Relaxed structures: amorphous Al61Hf17La14Nb8 oxide

A learned potential made each cell by melting and quenching, and DFT then relaxed it at 0 K.

A cell of the glass, with its volume free (Al22Hf6La5Nb3O60), relaxed in r2SCAN+rVV10:
96
Lattice="10.5159 0 0 0 10.5159 0 0 0 10.5159" pbc="T T T"
Hf 3.275 7.571 0.071
O 7.226 7.678 0.092
O 5.878 4.885 0.35
Al 4.131 4.709 0.498
Hf 2 2.487 0.73
Al 0.435 9.675 0.702
O 10.276 0.868 0.812
Al 8.868 7.212 0.865
Al 6.022 1.186 0.965
O 4.613 9.049 1.021
O 6.937 2.627 1.117
O 8.542 4.613 1.068
Al 10.361 4.597 1.099
O 9.499 8.878 1.144
O 7.105 10.334 1.093
O 2.047 9.037 1.156
O 3.562 6.151 1.502
O 10.417 6.273 1.657
O 0.332 3.126 1.963
O 3.467 3.728 2.101
O 2.306 1.029 2.159
Nb 3.499 10.018 2.205
O 4.851 1.092 2.312
Al 8.046 9.322 2.269
Al 7.45 3.7 2.491
Al 9.889 1.595 2.57
O 8.193 7.52 2.58
Al 3.405 5.38 3.142
O 8.979 0.055 3.163
Al 4.297 2.613 3.301
O 8.64 2.689 3.322
Al 0.398 6.746 3.272
O 6.562 9.365 3.41
O 5.962 3.179 3.513
O 7.31 5.096 3.632
O 1.835 5.827 3.746
O 3.561 9.018 3.721
O 4.794 6.324 3.931
O 0.357 1.47 4.046
Al 8.079 6.602 4.043
O 0.733 8.27 4.039
La 6.982 0.945 4.353
O 9.714 6.059 4.408
O 3.983 4.128 4.536
Al 5.74 4.8 4.506
O 3.62 1.542 4.625
Hf 5.464 8.24 4.601
Al 1.859 1.699 4.839
La 10.028 3.877 5.043
La 10.232 9.9 5.232
O 7.08 7.322 5.268
O 1.702 3.345 5.369
La 2.239 7.241 5.713
O 5.177 9.99 5.737
O 8.208 0.128 6.081
Al 3.213 3.8 6.134
O 1.575 0.659 6.174
O 5.966 1.872 6.234
O 6.065 4.649 6.246
Al 4.388 1.067 6.255
O 4.423 7.695 6.447
O 8.508 3.108 6.763
Al 6.742 3.204 7.018
O 3.094 5.269 7.054
O 1.449 8.848 7.246
O 3.719 2.532 7.291
O 0.623 6.376 7.331
O 9.24 8.556 7.273
Al 4.748 9.164 7.401
Al 7.953 9.726 7.516
O 3.79 0.108 7.721
O 0.537 3.853 7.793
O 6.444 8.926 7.907
Al 9.707 2.829 8.04
La 5.555 6.196 7.997
Hf 1.66 0.187 8.11
O 10.309 1.166 8.225
Nb 10.512 7.807 8.443
Hf 1.76 5.221 8.632
O 6.048 3.104 8.684
O 7.661 5.166 8.68
Al 4.471 2.122 8.966
O 4.467 8.313 9.107
O 8.048 10.358 9.171
O 1.654 7.123 9.541
O 0.43 9.546 9.458
O 8.813 2.643 9.583
O 3.717 5.721 9.56
Al 9.336 0.889 9.743
O 9.56 6.906 9.724
O 2.193 1.191 9.781
O 5.276 0.825 9.938
Hf 6.301 9.248 10.024
Nb 7.34 4.039 10.051
O 3.691 3.174 10.191
O 1.156 4.298 10.429

A cell of the glass, with its volume free (Al22Hf6La5Nb3O60), relaxed in r2SCAN+rVV10:
96
Lattice="10.6693 0 0 0 10.6693 0 0 0 10.6693" pbc="T T T"
O 10.304 0.712 0.045
O 3.26 3.235 0.167
O 5.069 1.169 0.318
Al 3.397 1.545 0.535
Al 6.41 2.254 0.487
Nb 5.989 5.898 0.599
O 1.886 7.233 0.846
O 6.226 7.676 1.001
O 3.566 9.259 0.976
O 7.881 0.638 1.35
O 0.35 2.82 1.334
O 0.963 9.431 1.383
Hf 10.6 7.446 1.695
La 2.608 4.828 1.798
Hf 0.858 0.714 1.888
O 2.738 1.325 2.107
O 0.014 5.528 2.138
O 6.658 2.676 2.192
O 8.977 8.356 2.282
O 6.296 5.393 2.397
Nb 2.867 8.319 2.438
O 3.91 6.788 2.507
Al 8.346 9.922 2.48
Al 10.487 3.899 2.668
Al 8.145 1.876 2.796
O 9.543 0.498 3.13
O 4.22 3.696 3.189
O 9.019 3.313 3.285
Al 5.948 3.902 3.287
O 1.196 7.849 3.404
O 7.015 9.758 3.601
O 1.201 3.708 3.758
La 5.947 7.573 3.843
O 1.213 0.703 3.893
O 3.803 9.121 3.856
La 3.201 1.966 4.417
O 7.682 1.633 4.501
Al 10.386 0.836 4.729
Al 6.679 0.262 4.874
O 6.776 3.994 4.876
O 4.992 0.571 5.009
O 4.823 5.83 5.181
O 1.777 5.897 5.236
Al 1.139 7.522 5.154
Al 8.387 3.151 5.354
O 10.156 2.364 5.568
O 7.366 6.655 5.585
Al 3.933 9.783 5.566
Hf 0.667 4.103 5.703
O 9.391 4.771 5.692
O 10.218 7.558 5.788
Al 6.297 5.298 5.985
Al 3.317 5.462 5.95
O 2.278 8.584 5.982
O 10.553 10.317 6.042
O 5.357 8.821 6.057
O 2.777 3.716 6.179
Al 8.987 6.456 6.236
O 2.82 0.333 6.35
O 7.634 10.55 6.339
Al 1.514 9.942 6.775
Al 9.185 9.929 7.05
O 7.807 2.716 7.199
Al 6.517 9.132 7.325
O 0.822 4.858 7.613
O 3.619 5.971 7.607
O 8.28 8.53 7.552
O 6.323 4.928 7.676
Al 7.495 1.115 7.907
O 9.085 6.174 8.049
O 6.185 10.614 8.304
O 9.1 0.389 8.414
O 1.009 9.914 8.478
O 6.122 7.817 8.617
La 2.998 3.929 8.687
Al 4.485 7.025 8.681
Hf 7.586 4.026 8.921
O 1.304 7.321 8.868
O 0.991 2.42 8.994
Nb 0.171 5.917 9.027
O 3.719 8.558 9.121
Al 0.79 0.752 9.361
Hf 8.167 7.628 9.379
O 7.537 1.84 9.74
O 9.471 4.118 9.69
O 7.476 5.876 10.109
Hf 2.064 8.837 10.131
O 1.228 4.818 10.243
O 4.416 5.986 10.189
O 2.261 0.441 10.349
Al 8.638 0.407 10.259
Al 0.21 3.316 10.3
O 8.001 9.414 10.256
O 6.187 3.854 10.437
O 9.879 7.191 10.418
La 5.536 9.65 10.393

A cell of the glass, with its volume free (Al22Hf6La5Nb3O60), relaxed in r2SCAN+rVV10:
96
Lattice="10.5278 0 0 0 10.5278 0 0 0 10.5278" pbc="T T T"
O 7.903 4.216 0.098
Al 2.28 9.489 0.21
O 6.959 9.896 0.326
O 0.693 2.321 0.377
La 5.349 4.218 0.418
O 6.397 2.072 0.458
O 0.54 9.955 0.612
Al 8.061 2.606 0.741
O 4.256 6.218 1.115
O 6.551 7.706 1.225
Al 9.256 7.161 1.366
O 3.764 0.544 1.525
Hf 2.167 6.377 1.566
O 0.443 7.319 1.673
O 2.359 8.779 1.868
O 9.097 8.868 1.9
Al 7.395 9.164 2.118
O 8.636 5.874 2.309
Al 5.325 7.025 2.253
Al 0.423 9.169 2.262
La 2.274 2.362 2.41
O 8.564 2.398 2.397
O 1.378 4.697 2.555
Al 3.615 9.726 2.722
O 6.848 0.102 2.906
O 0.96 0.53 2.919
O 4.451 3.697 2.92
O 4.667 8.388 3.158
O 2.863 6.465 3.384
La 9.52 4.424 3.512
O 5.67 6.085 3.73
Nb 7.341 1.618 3.809
O 7.397 8.13 3.757
O 7.173 3.751 4.036
O 0.616 8.852 4.101
Al 2.141 5.072 4.291
O 3.184 10.296 4.398
Nb 5.356 3.991 4.52
Al 4.141 7.031 4.513
Al 1.324 10.458 4.505
O 5.662 1.937 4.739
O 2.089 3.329 4.708
O 8.495 1.134 5.087
O 3.747 5.371 5.237
Nb 7.152 7.043 5.168
O 0.879 6.016 5.265
O 8.734 5.91 5.363
Al 1.183 7.82 5.437
O 2.921 7.953 5.434
O 5.321 7.819 5.728
Al 4.094 9.296 5.759
O 0.969 0.952 5.881
O 10.383 3.456 6.108
O 6.196 5.332 6.123
O 4.703 3.412 6.319
O 5.585 10.261 6.252
Al 1.726 2.67 6.354
O 7.799 8.159 6.641
Hf 10.056 5.232 6.818
O 0.748 8.969 6.759
O 3.195 1.524 6.925
Hf 5.199 1.577 6.987
Hf 4.067 5.148 7.215
La 9.222 1.667 7.267
Al 6.565 9.231 7.321
O 7.033 2.669 7.432
O 3.457 9.472 7.44
Al 6.813 4.413 7.524
O 2.332 4.225 7.556
Hf 1.77 0.093 7.679
O 8.25 5.316 7.947
O 0.42 6.632 7.904
O 1.064 2.121 8.049
O 3.424 6.738 8.246
O 7.586 10.404 8.211
La 9.557 8.506 8.425
O 5.458 4.688 8.638
O 5.747 8.316 8.63
O 10.455 0.057 8.705
Al 3.863 8.379 8.731
O 10.267 4.26 8.913
Al 1.798 6.628 8.938
O 5.252 0.987 9.024
Hf 1.544 3.45 9.47
O 1.908 8.272 9.497
O 2.555 0.369 9.636
Al 8.916 5.173 9.603
Al 6.972 0.752 9.757
O 8.733 1.424 10.131
O 1.886 5.418 10.218
O 9.102 6.834 10.158
Al 10.43 0.831 10.341
Al 4.003 1.149 10.332
Al 5.877 8.634 10.381
O 4.146 8.948 10.414
O 3.424 2.866 10.46

A cell of the glass, with its volume free (Al22Hf7La5Nb3O62), relaxed in r2SCAN+rVV10:
99
Lattice="10.5309 0 0 0 10.5309 0 0 0 10.5309" pbc="T T T"
Al 9.274 8.473 0.047
O 6.415 3.846 0.14
O 8.292 9.955 0.106
Al 3.159 1.667 0.17
O 1.936 2.914 0.397
La 3.305 4.961 0.583
O 4.203 7.205 1.098
O 1.071 5.83 1.153
O 6.685 6.458 1.231
O 4.547 1.932 1.283
Al 6.302 2.348 1.364
Al 9.971 5.101 1.447
O 9.78 7.446 1.376
O 1.645 8.831 1.482
O 8.02 1.918 1.733
O 2.407 0.936 1.834
O 10.141 0.076 1.918
O 10.351 3.44 1.891
Hf 5.643 8.443 1.982
Al 1.469 2.707 2.094
O 6.063 0.063 2.224
Al 1.002 7.316 2.193
Hf 8.191 10.528 2.309
Al 4.262 0.634 2.494
O 7.68 8.513 2.542
Al 1.211 10.319 2.465
O 2.503 4.052 2.788
O 8.919 5.484 2.823
O 4.007 9.422 2.81
O 6.155 3.14 3.006
Al 8.914 7.337 3.044
La 6.54 5.403 3.53
O 2.389 6.949 3.493
O 10.527 7.815 3.648
O 0.956 2.014 3.668
O 5.426 7.407 3.728
Al 2.989 8.574 3.942
O 3.924 1.582 3.961
O 1.822 9.942 4.12
La 9.672 3.434 4.236
O 8.616 10.502 4.339
Al 5.091 2.814 4.363
Hf 2.615 5.019 4.445
O 4.58 4.498 4.614
O 0.604 5.265 4.898
O 8.407 6.969 4.858
Hf 2.163 1.305 5.132
Al 5.528 8.062 5.353
O 6.068 9.66 5.497
O 7.59 4.411 5.603
Hf 10.406 7.123 5.576
O 3.681 8.206 5.559
O 5.899 2.058 5.779
O 2.467 3.345 5.798
O 8.595 2.072 6.026
Nb 8.942 0.207 6.112
O 0.352 1.137 6.117
O 6.136 6.672 6.247
O 3.588 0.432 6.264
Al 5.351 0.435 6.322
Al 7.81 6.013 6.413
O 10.069 9.083 6.541
Al 7.177 3.016 6.642
O 3.693 5.831 7.047
O 9.425 6.186 7.029
O 1.311 7.031 7.048
Nb 3.085 7.683 7.347
O 7.729 10.314 7.51
O 5.3 3.893 7.646
Al 0.493 1.936 7.714
Hf 3.251 3.661 7.741
Al 5.451 5.72 7.66
O 2.09 9.487 7.72
O 2.231 1.832 7.92
Al 0.345 9.564 8.038
Al 3.252 0.331 8.08
O 5.107 0.395 8.129
O 7.219 5.51 8.13
O 4.757 8.142 8.087
O 7.441 2.664 8.326
O 10.377 3.391 8.354
O 10.236 0.606 8.543
La 0.168 5.642 8.84
O 2.325 4.82 8.983
Al 5.893 2.856 9.196
Hf 6.681 10.22 9.292
O 4.101 2.664 9.411
O 5.218 6.028 9.466
O 2.768 7.649 9.494
O 0.266 8.711 9.603
O 8.27 7.33 9.678
O 2.874 0.035 9.892
Al 4.544 7.635 9.906
Nb 7.239 5.769 10.121
O 6.505 1.398 10.222
La 9.076 2.271 10.156
Al 1.962 9.025 10.281
O 5.659 8.928 10.422
O 8.999 4.841 10.497

A cell of the glass, with its volume free (Al23Hf6La6Nb3O63), relaxed in r2SCAN+rVV10:
101
Lattice="10.764 0 0 0 10.764 0 0 0 10.764" pbc="T T T"
O 4.832 1.152 0.219
O 1.455 5.038 0.174
Hf 1.486 8.732 0.209
O 3.013 7.41 0.508
O 7.742 9.592 0.651
La 9.254 0.646 0.845
O 9.328 5.093 0.867
Al 3.39 0.686 1.114
O 6.414 3.418 1.083
O 0.281 9.966 1.222
Nb 0.934 3.172 1.632
O 2.365 1.947 1.776
O 5.537 8.243 1.81
O 0.964 7.605 2.006
O 8.811 7.532 2.133
Al 7.411 8.869 2.332
Al 8.775 5.775 2.423
O 10.282 2.35 2.456
O 3.728 10.65 2.579
La 2.799 6.381 2.73
Al 6.263 3.582 2.835
O 1.661 4.391 2.785
Nb 10.358 8.783 2.762
O 8.928 9.989 2.821
O 7.071 5.229 2.918
Al 4.84 9.386 2.972
O 6.366 10.22 3.129
O 7.154 2.21 3.443
O 9.689 5.199 3.747
O 4.777 3.729 3.839
O 0.851 9.794 3.856
O 7.016 7.861 3.959
O 3.777 8.424 3.979
Al 6.633 0.752 4.305
Al 6.63 6.227 4.341
La 2.797 1.11 4.36
O 10.027 7.881 4.558
O 1.48 6.644 4.712
La 9.319 2.324 4.826
O 4.868 6.178 4.911
Al 10.499 6.086 4.983
O 8.119 0.311 5.145
O 0.897 2.242 5.132
O 5.171 0.515 5.33
Al 4.352 4.493 5.367
Al 4.411 7.825 5.468
Hf 1.047 8.776 5.531
O 7.42 5.653 5.773
La 8.05 8.882 5.826
O 2.667 4.659 5.935
O 2.151 10.396 6.046
O 10.658 4.612 6.15
O 7.268 2.651 6.181
Al 1.494 3.332 6.366
O 5.547 8.738 6.375
Al 1.889 6.171 6.503
O 2.893 7.743 6.469
O 3.016 2.214 6.729
Al 7 4.282 6.716
O 0.263 7.032 6.697
O 10.381 9.476 6.836
O 5.198 4.08 6.856
Al 5.395 10.439 6.915
Al 2.533 0.601 7.481
O 9.337 1.491 7.476
O 7.143 10.4 7.689
Al 10.039 4.357 7.819
Al 10.196 0.074 7.946
O 3.749 10.056 7.945
O 5.284 1.161 8.015
Hf 7.424 1.711 7.975
O 0.769 3.352 8.047
O 8.25 4.069 8.044
Al 4.404 2.817 8.059
O 8.397 7.919 8.064
Al 3.067 8.404 8.114
O 0.993 0.68 8.336
O 1.986 6.034 8.283
Hf 10.327 7.817 8.442
O 4.075 7.259 8.921
O 1.511 8.69 8.866
O 3.466 4.014 9.045
O 10.056 5.683 8.962
O 3.094 1.574 9.1
O 5.983 3.171 9.141
Al 1.379 2.175 9.21
O 9.547 9.945 9.33
Al 4.308 0.159 9.517
Hf 7.541 9.218 9.462
O 5.499 9.554 9.744
Nb 3.056 5.603 9.768
O 7.608 1.399 10.048
O 6.928 7.324 10.139
La 7.209 5.06 10.163
O 10.658 7.531 10.448
Al 6.143 2.215 10.645
O 0.427 2.388 10.64
Al 10.612 5.786 10.64
O 4.824 5.665 10.733
Hf 5.06 7.77 10.694
O 2.965 10.204 10.693

A cell of the glass, with its volume free (Al24Hf6La5Nb3O63), relaxed in r2SCAN+rVV10:
101
Lattice="10.7676 0 0 0 10.7676 0 0 0 10.7676" pbc="T T T"
Al 9.434 9.211 0.22
O 0.816 5.566 0.344
O 0.677 2.714 0.437
O 3.184 4.09 0.571
O 2.919 8.288 0.7
Al 7.066 7.228 0.839
O 8.73 6.56 0.88
O 3.098 0.39 0.984
Hf 1.503 9.877 1.014
O 6.604 2.179 1.317
O 10.681 8.536 1.332
O 8.538 4.12 1.401
O 5.874 8.481 1.365
Al 6.611 10.117 1.568
O 9.447 1.621 1.837
O 8.413 9.938 1.758
Al 4.235 8.097 1.854
La 4.217 2.256 1.985
Al 8.048 2.574 2.138
Al 0.399 2.167 2.166
O 4.163 6.406 2.15
O 0.66 0.342 2.424
O 6.871 6.404 2.594
La 2.046 5.339 2.655
O 5.767 0.174 2.848
O 2.032 2.814 2.815
Al 9.6 0.062 2.852
Hf 8.531 5.35 3.047
O 10.272 6.281 2.995
O 1.763 7.75 3.033
Al 0.024 7.921 2.991
O 3.935 9.026 3.332
O 4.902 4.132 3.376
Al 5.327 5.905 3.381
O 7.8 3.348 3.696
O 10.644 2.835 3.824
O 10.204 9.268 4.014
Al 4.613 10.473 4.027
O 8.708 0.827 4.197
O 3.52 1.094 4.413
Al 2.905 7.978 4.363
O 4.135 6.659 4.73
Hf 1.668 2.24 4.843
O 9.263 4.896 4.92
O 6.333 5.411 4.931
Hf 9.073 2.724 5.127
O 1.353 5.953 5.058
O 3.09 3.965 5.225
O 6.863 8.073 5.191
O 0.608 0.67 5.376
Nb 4.922 3.967 5.363
Al 0.557 9.709 5.47
O 2.08 8.88 5.56
O 5.104 10.319 5.692
Al 10.74 5.196 5.75
La 8.116 10.005 5.796
O 5.418 2.336 6.017
Al 4.1 1.117 6.227
O 0.492 3.504 6.301
Nb 6.066 6.854 6.254
O 8.438 1.417 6.655
O 2.589 1.977 6.703
O 10.234 9.155 6.797
La 2.703 5.964 6.919
O 4.904 5.024 7.037
O 4.616 7.847 7.039
O 8.499 3.94 7.102
O 10.293 6.265 7.185
Al 5.042 9.562 7.355
O 7.375 6.517 7.544
O 4.299 0.369 7.818
Al 1.416 2.7 7.825
Al 8.778 5.523 7.795
O 6.75 9.61 7.792
Al 10.72 7.912 7.924
O 1.703 7.764 8.143
Hf 8.582 2.381 8.326
O 10.521 2.196 8.617
O 1.932 4.178 8.705
O 2.041 1.577 9.242
O 4.489 9.189 9.221
O 7.768 0.84 9.406
O 3.584 6.389 9.362
O 9.208 5.234 9.495
Nb 3 8.121 9.524
Al 6.994 9.966 9.464
La 4.824 4.495 9.609
O 10.177 7.913 9.615
Hf 3.647 0.469 9.731
O 7.257 3.349 9.72
O 2.005 9.843 9.782
Al 0.45 1.389 10.025
O 4.8 2.142 10.061
Al 6.519 1.743 10.407
O 7.793 8.724 10.397
Al 1.64 4.123 10.478
O 6.465 5.825 10.647
Al 10.141 6.408 10.585
O 10.549 10.648 10.632
Al 7.922 4.807 10.662
O 5.956 10.736 10.744
